Relaxed structures: In0.875Ga0.125As/In0.3125Al0.6875As0.5Sb0.5 on InAs(001)

Each layer is strained to the substrate's lattice, and an alloy is one quasirandom cell.

A superlattice of the two layers (Al15As36Ga3In30Sb12), relaxed in r2SCAN:
96
Lattice="8.6069 0 0 0 8.6069 0 0 0 35.8226" pbc="T T T"
In 8.598 0.054 0.748
In 4.296 8.595 0.692
In 0.016 4.273 0.799
Ga 4.284 4.304 0.772
As 2.159 0.025 2.239
As 6.433 -0.001 2.224
As 2.257 4.285 2.216
As 6.348 4.312 2.166
In 6.417 2.171 3.715
In 6.434 6.443 3.714
In 2.164 6.453 3.714
In 2.184 2.16 3.788
As 8.574 2.156 5.243
As 4.301 6.462 5.239
As 8.6 6.451 5.207
As 4.332 2.149 5.309
In 8.576 4.323 6.75
In 4.327 4.334 6.774
In 4.327 8.58 6.783
In 8.574 8.587 6.762
As 2.151 0 8.247
As 2.142 4.304 8.224
As 6.457 4.402 8.325
As 6.445 8.499 8.347
In 2.167 2.164 9.74
In 6.441 2.157 9.745
In 2.162 6.443 9.741
Ga 6.437 6.437 9.751
As 8.504 6.463 11.123
As 0.002 2.137 11.217
As 4.397 6.373 11.197
As 4.304 2.23 11.281
Ga 4.332 4.318 12.618
In 8.581 4.327 12.653
In 4.317 8.585 12.694
In 8.591 8.577 12.697
As 2.269 4.333 14
As 6.339 4.3 14.066
As 6.454 0 14.222
As 2.15 8.582 14.202
In 2.176 2.228 15.593
In 6.411 6.404 15.647
In 6.432 2.199 15.658
In 2.199 6.379 15.653
As 0.021 2.285 17.132
As 8.601 6.3 17.109
As 4.282 2.189 17.197
As 4.311 6.419 17.239
Al 4.287 0.018 18.424
In 0.044 8.581 18.474
Al 4.366 4.285 18.568
Al 8.537 4.309 18.566
As 6.445 4.27 19.916
Sb 6.354 0.014 20.002
Sb 2.158 4.367 20.077
Sb 2.286 8.527 20.116
In 6.42 2.257 21.629
In 6.347 6.327 21.552
Al 2.303 6.436 21.717
In 2.18 2.151 21.762
Sb 0.049 6.525 23.117
As 8.559 2.096 23.171
As 4.276 6.411 23.21
As 4.346 2.188 23.27
Al 4.395 8.605 24.493
Al 8.481 0.113 24.599
Al 4.313 4.302 24.589
In 0.002 4.225 24.696
Sb 2.173 0.033 25.989
As 6.402 0.033 25.97
As 2.305 4.268 26.037
As 6.314 4.289 26.041
Al 6.408 6.469 27.269
Al 6.324 2.158 27.373
Al 2.197 6.337 27.373
Al 2.301 2.265 27.476
Sb 8.591 2.251 28.814
Sb 8.57 6.338 28.789
As 4.34 2.185 28.89
Sb 4.341 6.456 28.912
Al 4.303 0.137 30.288
Al 4.417 4.198 30.364
In 0.054 8.585 30.418
Al 8.481 4.304 30.475
As 6.411 4.249 31.824
Sb 2.186 4.348 31.844
Sb 6.339 0.042 31.926
Sb 2.325 8.561 32.02
In 6.293 6.326 33.44
Al 2.335 6.386 33.525
In 2.178 2.216 33.635
In 6.419 2.269 33.579
Sb 0.075 6.442 34.896
As 8.587 2.186 35.061
As 4.231 6.31 35.097
As 4.313 2.288 35.173
